Relaxed structures from a DFT study of In on Zn's site at the threading mixed (a+c) dislocation in ZnO (P63mc)

They can include metastable forms and reference structures, such as a clean host or a free molecule. Learned potentials proposed many of the starting structures, and made any amorphous part.

The defect in the dipole's cell (InO336Zn335, charge -1), relaxed in r2SCAN:
672
Lattice="19.4025 -19.5811 2.2742 19.1206 19.5811 -3.3933 0 0 10.4225" pbc="T T T"
O 21.893 9.298 -1.962
O 17.094 12.108 -2.018
O 23.551 12.125 -1.99
O 15.592 15.001 -1.962
O 20.342 12.104 -1.933
Zn 28.359 7.491 -1.753
O 18.888 14.917 -1.828
O 22.13 14.926 -1.821
Zn 13.813 10.286 -1.668
Zn 26.726 10.251 -1.607
O 17.653 17.723 -1.609
O 20.871 17.713 -1.609
Zn 15.455 13.075 -1.472
Zn 26.882 4.74 -1.352
Zn 25.148 7.486 -1.419
Zn 17.015 10.211 -1.433
Zn 23.508 10.26 -1.388
Zn 25.178 13.057 -1.404
Zn 18.685 7.415 -1.315
Zn 21.942 7.455 -1.28
Zn 20.271 10.227 -1.333
Zn 18.707 13.015 -1.307
Zn 21.953 13.039 -1.286
Zn 17.246 15.819 -1.186
Zn 20.505 4.662 -1.105
Zn 23.727 4.681 -1.137
Zn 20.511 15.821 -1.131
Zn 35.784 0.887 -0.955
Zn 25.729 1.917 -0.884
Zn 28.844 2.109 -0.931
Zn 19.273 18.614 -0.893
Zn 32.624 1.21 -0.838
Zn 19.349 1.898 -0.825
Zn 22.544 1.897 -0.828
Zn 30.662 -0.537 -0.651
O 32.881 4.73 -0.667
Zn 21.322 -0.897 -0.488
Zn 24.518 -0.895 -0.509
Zn 27.685 -0.846 -0.506
O 8.455 1.938 -0.521
O 11.653 1.881 -0.54
Zn 34.602 3.753 -0.415
O 7.223 4.705 -0.292
Zn 26.577 -3.673 -0.164
Zn 13.011 0.555 -0.225
O 31.689 -4.401 -0.124
O 10.552 4.622 -0.133
O 9.03 7.477 -0.09
Zn 29.868 -3.558 0.041
Zn 3.659 0.912 0.028
Zn 6.853 0.928 0.008
Zn 10.03 0.873 -0.007
Zn 17.03 -3.751 0.148
O 29.881 4.755 0.053
O 10.693 10.319 0.051
Zn 28.383 -6.432 0.151
Zn 5.592 3.732 0.242
O 12.305 7.384 0.161
O 28.267 7.526 0.211
Zn 8.837 3.712 0.3
O 13.954 4.4 0.345
O 13.865 10.305 0.328
Zn 7.368 6.54 0.43
O 26.66 10.292 0.361
Zn 31.617 -6.33 0.465
Zn 12.126 3.57 0.507
Zn 31.57 3.937 0.458
O 15.468 7.359 0.478
O 25.112 7.486 0.549
O 15.503 13.109 0.518
O 12.348 -4.732 0.643
O 26.847 4.709 0.615
Zn 10.596 6.467 0.596
Zn 29.94 6.627 0.633
O 17.051 10.228 0.555
O 20.275 10.241 0.646
O 23.477 10.283 0.585
O 25.12 13.111 0.57
Zn 15.578 -6.58 0.69
O 33.822 -1.722 0.695
O 18.713 7.401 0.671
O 21.942 7.444 0.696
O 18.718 13.052 0.676
O 21.929 13.08 0.691
O 10.744 -7.497 0.807
O 17.243 4.543 0.771
O 23.736 4.644 0.837
Zn 12.23 9.278 0.788
Zn 28.331 9.383 0.823
O 17.265 15.881 0.803
Zn 14.006 -9.358 0.949
Zn 33.325 -3.654 0.881
O 20.526 4.618 0.88
Zn 13.823 6.322 0.929
O 20.491 15.879 0.852
Zn 14.049 -3.916 1.047
O 35.78 0.992 1.026
O 28.966 1.978 1.025
Zn 13.796 12.195 0.956
O 32.593 1.345 1.105
O 25.786 1.854 1.095
Zn 26.765 6.604 1.093
Zn 15.394 9.262 1.065
Zn 25.115 9.355 1.133
O 19.24 18.684 1.086
O 7.589 -7.472 1.19
Zn 12.424 -6.593 1.226
O 9.294 -4.696 1.212
O 16.163 1.708 1.176
O 19.373 1.824 1.161
O 22.58 1.842 1.155
Zn 28.475 3.857 1.197
Zn 17.068 6.466 1.248
Zn 18.649 9.293 1.245
Zn 17.063 12.098 1.201
Zn 23.558 12.13 1.248
Zn 15.566 14.94 1.245
O 30.612 -0.528 1.295
Zn 23.569 6.539 1.327
Zn 21.9 9.324 1.272
Zn 20.329 12.1 1.297
Zn 10.82 -9.347 1.41
Zn 35.499 -0.935 1.419
Zn 15.576 3.617 1.35
Zn 20.336 6.52 1.372
Zn 18.871 14.881 1.395
Zn 22.115 14.903 1.411
O 6.196 -4.639 1.47
O 11.324 -1.957 1.514
O 14.917 -1.397 1.546
O 21.344 -0.968 1.495
O 24.551 -0.958 1.472
O 27.71 -0.925 1.465
Zn 25.354 3.742 1.489
O 34.531 3.882 1.536
O 18.121 -1.031 1.555
Zn 32.502 -0.658 1.636
Zn 18.891 3.72 1.551
Zn 22.149 3.732 1.581
Zn 17.647 17.653 1.616
Zn 20.851 17.671 1.62
Zn 9.249 -6.58 1.707
O 4.96 -1.838 1.748
O 8.162 -1.83 1.654
O 12.966 0.577 1.73
Zn 10.945 -3.846 1.765
O 23.356 -3.755 1.783
O 26.621 -3.746 1.828
Zn 27.431 0.994 1.809
Zn 34.278 1.963 1.849
O 20.135 -3.767 1.862
Zn 17.819 0.897 1.922
Zn 20.989 0.939 1.897
Zn 24.199 0.947 1.867
Zn 30.711 1.521 1.881
O 20.14 -14.892 2.043
O 23.36 -14.883 1.958
O 21.905 -6.551 2.034
O 25.149 -6.538 2.005
O 29.952 -3.637 2.047
O 10.048 0.946 1.966
O 3.681 0.955 2.008
O 6.881 0.977 1.987
O 21.902 -12.117 2.116
O 25.15 -12.097 2.081
O 23.57 -9.328 2.1
O 26.834 -9.3 2.138
O 28.422 -6.473 2.139
O 16.966 -3.892 2.109
Zn 7.819 -3.719 2.088
Zn 14.851 0.621 2.098
O 20.341 -9.347 2.214
O 18.692 -6.6 2.231
Zn 4.622 -3.725 2.227
Zn 22.96 -1.857 2.212
Zn 26.156 -1.849 2.219
Zn 29.378 -1.73 2.199
O 5.615 3.777 2.226
Zn 19.863 -18.701 2.349
O 16.977 -14.837 2.259
O 18.69 -12.098 2.295
Zn 19.765 -1.865 2.272
Zn 13.042 -1.457 2.335
Zn 9.821 -0.978 2.342
O 31.377 3.674 2.32
O 8.878 3.776 2.29
Zn 16.583 -1.981 2.369
Zn 6.582 -0.925 2.426
O 7.388 6.577 2.413
Zn 21.774 -15.88 2.549
O 17.11 -9.342 2.493
O 31.675 -6.326 2.469
Zn 21.769 -4.65 2.527
Zn 24.987 -4.634 2.497
Zn 3.36 -0.941 2.474
O 12.207 3.668 2.51
O 15.475 -12.095 2.638
Zn 28.28 -4.553 2.619
Zn 33.061 4.653 2.592
O 10.636 6.501 2.584
O 29.852 6.543 2.602
Zn 18.59 -15.902 2.681
Zn 23.54 -13.057 2.679
Zn 25.205 -10.234 2.732
Zn 23.54 -7.445 2.677
Zn 26.782 -7.406 2.713
O 15.488 -6.555 2.654
Zn 18.632 -4.7 2.709
Zn 11.731 1.737 2.679
Zn 2.088 1.852 2.736
Zn 5.288 1.881 2.702
Zn 8.493 1.871 2.71
Zn 20.328 -13.077 2.782
Zn 21.985 -10.267 2.776
Zn 28.441 -10.228 2.831
Zn 20.353 -7.475 2.798
O 12.271 9.279 2.784
O 28.258 9.326 2.79
O 13.916 -9.315 2.913
Zn 30.03 -7.358 2.912
O 13.848 -3.674 2.904
O 33.404 -3.577 2.886
Zn 7.242 4.675 2.933
O 13.876 6.318 2.933
Zn 17.155 -13.044 3.04
Zn 18.783 -10.26 2.971
O 13.851 12.189 2.958
O 12.309 -12.06 3.118
Zn 17.165 -7.476 3.095
Zn 31.588 -4.411 3.055
Zn 10.536 4.579 3.078
O 26.691 6.529 3.062
Zn 9.009 7.472 3.129
O 15.437 9.242 3.061
O 25.075 9.319 3.103
O 12.332 -6.512 3.194
Zn 15.505 -4.666 3.201
O 28.343 3.721 3.165
O 17.105 6.425 3.238
O 18.67 9.273 3.229
O 21.892 9.298 3.248
O 17.097 12.102 3.193
O 23.55 12.126 3.22
O 15.601 14.984 3.248
Zn 15.59 -10.256 3.32
Zn 30.026 4.721 3.278
O 23.531 6.481 3.302
Zn 10.653 10.324 3.265
O 20.343 12.102 3.278
O 10.733 -9.287 3.377
O 35.465 -0.862 3.396
O 15.641 3.536 3.357
O 20.334 6.474 3.353
Zn 12.241 7.373 3.369
O 18.893 14.911 3.383
O 22.132 14.925 3.39
Zn 13.982 -13.016 3.476
O 18.899 3.651 3.541
O 25.279 3.653 3.463
Zn 13.84 4.399 3.525
Zn 28.35 7.495 3.453
Zn 13.812 10.282 3.543
Zn 14.004 -7.472 3.561
O 32.439 -0.609 3.597
O 22.114 3.658 3.562
Zn 26.724 10.253 3.603
O 17.669 17.71 3.601
O 20.877 17.709 3.602
O 9.162 -6.508 3.675
O 10.804 -3.711 3.729
Zn 15.406 7.35 3.69
Zn 15.458 13.063 3.743
Zn 12.408 -10.22 3.779
O 24.136 0.862 3.849
O 27.354 0.905 3.8
O 34.261 2.091 3.822
Zn 25.141 7.491 3.792
Zn 17.015 10.207 3.779
Zn 23.505 10.262 3.824
Zn 25.178 13.058 3.807
Zn 12.512 -4.678 3.892
Zn 33.842 -1.888 3.896
O 17.779 0.824 3.898
O 20.945 0.86 3.876
O 30.639 1.369 3.885
Zn 26.855 4.757 3.866
Zn 18.684 7.414 3.896
Zn 21.939 7.455 3.931
Zn 20.27 10.225 3.878
Zn 18.708 13.011 3.905
Zn 21.953 13.038 3.925
Zn 17.203 4.598 3.98
Zn 17.25 15.81 4.024
Zn 10.839 -7.452 4.053
O 7.731 -3.639 4.06
O 14.773 0.567 4.057
Zn 20.503 4.662 4.106
Zn 23.719 4.681 4.072
Zn 20.512 15.819 4.08
O 4.569 -3.662 4.205
O 19.716 -1.939 4.25
O 22.918 -1.926 4.191
O 26.127 -1.916 4.2
O 29.314 -1.866 4.202
Zn 35.784 0.888 4.249
Zn 28.862 2.103 4.167
O 19.874 -18.644 4.33
O 16.587 -2.107 4.346
O 12.957 -1.327 4.298
O 9.732 -0.887 4.328
Zn 32.605 1.259 4.281
Zn 25.734 1.915 4.315
Zn 19.281 18.611 4.319
Zn 7.628 -7.457 4.435
O 6.512 -0.85 4.407
Zn 16.148 1.848 4.386
Zn 19.349 1.898 4.386
Zn 22.545 1.898 4.381
O 21.782 -15.833 4.528
Zn 9.326 -4.723 4.46
O 21.711 -4.694 4.502
O 24.961 -4.67 4.481
O 3.311 -0.876 4.454
Zn 30.675 -0.561 4.476
O 32.97 4.824 4.542
O 28.288 -4.598 4.618
O 18.576 -15.835 4.655
O 23.541 -13.022 4.657
O 21.959 -10.25 4.75
O 25.207 -10.218 4.712
O 23.516 -7.453 4.654
O 26.792 -7.413 4.7
O 18.537 -4.76 4.675
Zn 6.191 -4.659 4.71
Zn 21.323 -0.896 4.723
Zn 24.519 -0.893 4.701
Zn 27.689 -0.84 4.706
O 2.039 1.91 4.713
O 5.244 1.937 4.681
O 8.456 1.938 4.69
O 11.653 1.881 4.671
O 20.307 -13.039 4.756
O 28.469 -10.213 4.82
O 20.292 -7.488 4.767
Zn 11.246 -2.079 4.755
Zn 14.889 -1.309 4.778
Zn 18.106 -0.917 4.777
Zn 34.623 3.76 4.797
O 18.73 -10.248 4.939
O 30.082 -7.361 4.914
Zn 8.126 -1.881 4.885
O 7.225 4.705 4.919
O 17.104 -13.001 5.004
Zn 23.335 -3.69 5.01
Zn 26.578 -3.676 5.045
Zn 4.934 -1.875 4.978
Zn 13.011 0.554 4.986
Zn 18.308 -17.739 5.104
O 17.073 -7.508 5.061
O 31.69 -4.409 5.085
Zn 20.139 -3.683 5.094
O 10.552 4.622 5.078
O 9.031 7.477 5.121
Zn 23.403 -14.914 5.192
Zn 25.135 -6.488 5.236
O 15.346 -4.772 5.156
Zn 29.867 -3.568 5.247
Zn 3.661 0.91 5.238
Zn 6.854 0.926 5.219
Zn 10.031 0.872 5.204
Zn 20.211 -14.93 5.282
Zn 25.161 -12.098 5.311
O 15.511 -10.267 5.285
Zn 23.584 -9.3 5.335
Zn 21.916 -6.496 5.27
O 29.831 4.814 5.252
O 10.694 10.321 5.262
O 13.89 -13.042 5.44
Zn 21.944 -12.12 5.355
Zn 26.819 -9.278 5.365
Zn 28.382 -6.438 5.363
Zn 17.031 -3.75 5.359
O 12.305 7.385 5.372
O 28.246 7.551 5.42
Zn 17.089 -14.89 5.51
Zn 18.769 -12.11 5.541
Zn 20.384 -9.32 5.456
O 13.897 -7.518 5.525
Zn 18.735 -6.54 5.474
Zn 5.594 3.73 5.453
Zn 8.838 3.711 5.512
O 13.865 10.307 5.539
Zn 31.58 4.178 5.596
O 13.954 4.401 5.556
Zn 7.369 6.54 5.642
O 26.652 10.302 5.572
O 12.319 -10.266 5.745
Zn 17.187 -9.343 5.734
Zn 31.616 -6.337 5.676
Zn 12.126 3.569 5.718
O 15.466 7.36 5.689
O 15.5 13.115 5.733
O 26.814 4.73 5.832
Zn 10.597 6.467 5.807
Zn 29.924 6.683 5.847
O 25.1 7.495 5.76
O 17.049 10.231 5.767
O 23.472 10.288 5.797
O 25.116 13.116 5.781
Zn 15.58 -12.128 5.872
Zn 15.58 -6.579 5.9
O 12.348 -4.731 5.854
O 33.86 -1.768 5.894
O 18.71 7.404 5.882
O 21.936 7.447 5.907
O 20.272 10.243 5.858
O 18.716 13.054 5.888
O 21.926 13.083 5.903
O 10.743 -7.493 6.018
O 17.241 4.544 5.982
O 23.721 4.649 6.047
Zn 12.23 9.278 5.999
Zn 28.325 9.404 6.037
O 17.262 15.884 6.014
Zn 33.332 -3.685 6.088
O 20.519 4.62 6.09
Zn 13.822 6.322 6.141
O 20.489 15.882 6.064
Zn 14.009 -9.356 6.158
O 35.813 0.97 6.231
O 28.876 2.002 6.161
Zn 13.794 12.197 6.169
Zn 14.049 -3.917 6.256
O 32.69 1.255 6.271
O 25.76 1.862 6.3
Zn 26.754 6.623 6.311
Zn 15.393 9.263 6.276
Zn 25.11 9.363 6.346
O 19.232 18.685 6.298
Zn 12.422 -12.107 6.366
O 7.588 -7.469 6.4
Zn 12.424 -6.592 6.436
O 9.295 -4.694 6.423
O 16.162 1.71 6.387
O 19.37 1.825 6.372
O 22.571 1.845 6.364
Zn 28.449 3.9 6.393
Zn 17.061 12.102 6.413
O 30.632 -0.544 6.467
Zn 17.067 6.467 6.46
Zn 23.562 6.543 6.539
Zn 18.646 9.295 6.457
Zn 21.897 9.326 6.484
Zn 20.327 12.102 6.509
Zn 23.555 12.134 6.46
Zn 15.559 14.949 6.458
Zn 10.816 -9.344 6.619
Zn 35.518 -0.951 6.63
Zn 15.574 3.618 6.562
Zn 20.332 6.522 6.584
Zn 18.868 14.884 6.606
Zn 22.113 14.906 6.623
O 6.196 -4.639 6.681
O 11.325 -1.957 6.725
O 21.346 -0.967 6.707
O 24.554 -0.954 6.683
O 27.721 -0.903 6.683
Zn 25.332 3.747 6.703
O 14.918 -1.394 6.758
O 18.122 -1.029 6.766
Zn 32.539 -0.738 6.825
Zn 18.886 3.72 6.763
Zn 22.139 3.733 6.794
O 34.534 3.854 6.753
Zn 17.637 17.656 6.828
Zn 20.846 17.674 6.831
Zn 9.248 -6.578 6.918
O 8.163 -1.83 6.865
O 12.966 0.577 6.942
Zn 10.945 -3.845 6.977
O 23.359 -3.753 6.995
O 26.626 -3.742 7.037
O 4.963 -1.839 6.959
Zn 27.375 1.005 7.034
In 30.733 1.565 7.016
O 18.251 -17.67 7.079
O 20.139 -3.764 7.073
Zn 17.817 0.898 7.133
Zn 20.983 0.939 7.108
Zn 24.182 0.947 7.079
Zn 34.328 1.934 7.068
O 23.364 -14.883 7.169
O 21.909 -6.548 7.245
O 25.151 -6.535 7.217
O 10.049 0.946 7.176
O 3.687 0.954 7.219
O 6.883 0.977 7.198
O 20.149 -14.89 7.254
O 21.907 -12.115 7.328
O 25.152 -12.096 7.292
O 23.574 -9.326 7.312
O 26.836 -9.298 7.35
O 16.969 -3.888 7.32
Zn 7.818 -3.718 7.299
O 29.954 -3.628 7.254
Zn 14.85 0.622 7.309
O 20.347 -9.343 7.425
O 18.699 -6.593 7.441
O 28.424 -6.47 7.351
Zn 4.622 -3.725 7.438
Zn 22.963 -1.856 7.422
Zn 26.162 -1.846 7.423
Zn 29.377 -1.731 7.417
O 31.356 3.666 7.416
O 5.616 3.778 7.437
O 16.999 -14.829 7.474
O 18.703 -12.092 7.507
Zn 19.766 -1.863 7.483
Zn 13.043 -1.458 7.546
O 8.879 3.777 7.502
Zn 19.866 -18.703 7.558
Zn 16.585 -1.978 7.58
Zn 9.822 -0.977 7.553
Zn 6.584 -0.924 7.637
O 7.388 6.578 7.624
O 17.125 -9.325 7.701
O 31.675 -6.322 7.68
Zn 21.772 -4.648 7.738
Zn 24.991 -4.63 7.709
Zn 3.363 -0.942 7.686
O 12.208 3.668 7.722
Zn 21.779 -15.882 7.76
O 15.511 -12.056 7.839
Zn 28.283 -4.55 7.83
Zn 33.077 4.615 7.815
O 10.637 6.502 7.795
O 29.858 6.527 7.812
Zn 18.601 -15.904 7.891
Zn 23.544 -13.057 7.89
Zn 25.207 -10.234 7.943
Zn 23.543 -7.443 7.888
Zn 26.784 -7.405 7.924
O 15.492 -6.548 7.865
Zn 18.636 -4.694 7.921
Zn 11.732 1.737 7.89
Zn 2.096 1.852 7.948
Zn 5.291 1.882 7.914
Zn 8.495 1.872 7.922
Zn 20.335 -13.077 7.994
Zn 21.989 -10.266 7.988
Zn 28.442 -10.227 8.042
Zn 20.356 -7.472 8.01
O 12.272 9.281 7.995
O 28.261 9.32 8.003
O 13.924 -9.305 8.125
Zn 30.031 -7.357 8.125
O 13.849 -3.67 8.114
O 33.397 -3.565 8.099
Zn 7.244 4.676 8.144
O 13.877 6.319 8.144
Zn 17.168 -13.036 8.248
Zn 18.789 -10.254 8.183
O 13.851 12.194 8.17
O 12.319 -12.045 8.335
Zn 17.172 -7.463 8.307
Zn 31.587 -4.408 8.27
Zn 10.537 4.58 8.289
O 26.701 6.52 8.279
Zn 9.009 7.473 8.34
O 15.437 9.244 8.272
O 25.078 9.315 8.315
O 12.332 -6.507 8.405
Zn 15.506 -4.659 8.411
O 28.376 3.694 8.366
O 17.106 6.426 8.45
O 18.669 9.275 8.441
Zn 15.608 -10.226 8.536
Zn 30.042 4.72 8.516
O 23.535 6.481 8.514
Zn 10.654 10.327 8.477
O 10.731 -9.279 8.587
O 35.449 -0.861 8.609
O 15.642 3.537 8.568
O 20.336 6.475 8.565
Zn 12.242 7.375 8.581
Zn 14.027 -12.934 8.703
O 25.29 3.654 8.677
Zn 13.841 4.4 8.737
Zn 14.007 -7.461 8.772
O 32.4 -0.602 8.79
O 18.901 3.651 8.753
O 22.12 3.659 8.776
O 9.161 -6.504 8.886
O 10.804 -3.709 8.941
Zn 15.407 7.352 8.902
Zn 12.411 -10.199 8.987
O 27.362 0.915 9.022
O 34.243 2.073 9.035
Zn 12.514 -4.673 9.104
Zn 33.818 -1.873 9.123
O 17.779 0.824 9.11
O 20.945 0.86 9.088
O 24.137 0.863 9.061
O 30.629 1.392 9.097
Zn 17.204 4.599 9.192
Zn 10.84 -7.444 9.265
O 7.73 -3.637 9.272
O 14.773 0.567 9.269
O 4.567 -3.659 9.416
O 22.917 -1.926 9.402
O 26.125 -1.917 9.403
O 29.321 -1.852 9.408
O 19.888 -18.649 9.539
O 19.715 -1.941 9.461
O 12.957 -1.326 9.509
O 9.73 -0.885 9.539
Zn 7.625 -7.449 9.647
O 16.586 -2.108 9.557
O 6.51 -0.849 9.618
Zn 16.148 1.848 9.598
O 21.784 -15.833 9.74
Zn 9.326 -4.719 9.672
O 21.71 -4.695 9.713
O 24.961 -4.669 9.692
O 3.307 -0.874 9.666
O 28.29 -4.59 9.829
O 18.579 -15.84 9.867
O 23.541 -13.021 9.868
O 25.207 -10.216 9.924
O 23.515 -7.453 9.865
O 26.794 -7.41 9.911
O 18.535 -4.762 9.887
Zn 6.189 -4.655 9.922
O 2.035 1.91 9.925
O 5.242 1.938 9.893
O 20.305 -13.04 9.969
O 21.958 -10.25 9.962
O 28.469 -10.211 10.031
O 20.29 -7.489 9.979
Zn 11.245 -2.077 9.967
Zn 14.889 -1.309 9.99
Zn 18.105 -0.918 9.989
O 30.083 -7.357 10.125
Zn 8.124 -1.879 10.096
O 17.096 -13.008 10.215
O 18.725 -10.252 10.151
Zn 23.334 -3.691 10.222
Zn 4.931 -1.873 10.19
Zn 18.328 -17.744 10.316
O 17.069 -7.514 10.274
Zn 20.137 -3.685 10.306
Zn 23.405 -14.914 10.403
Zn 25.135 -6.487 10.447
O 15.344 -4.773 10.367
Zn 20.213 -14.931 10.494
Zn 25.161 -12.097 10.523
O 15.505 -10.282 10.501
Zn 23.583 -9.3 10.546
Zn 21.914 -6.497 10.482
Zn 21.943 -12.12 10.566
Zn 26.82 -9.276 10.576
Zn 17.091 -14.897 10.718
O 13.883 -13.077 10.662
Zn 20.381 -9.322 10.667
O 13.895 -7.522 10.736
Zn 18.732 -6.544 10.687
Zn 18.763 -12.115 10.751
Zn 17.182 -9.349 10.949
O 12.318 -10.273 10.952
Zn 15.575 -12.142 11.098
Zn 12.425 -12.111 11.578
O 18.245 -17.67 12.29
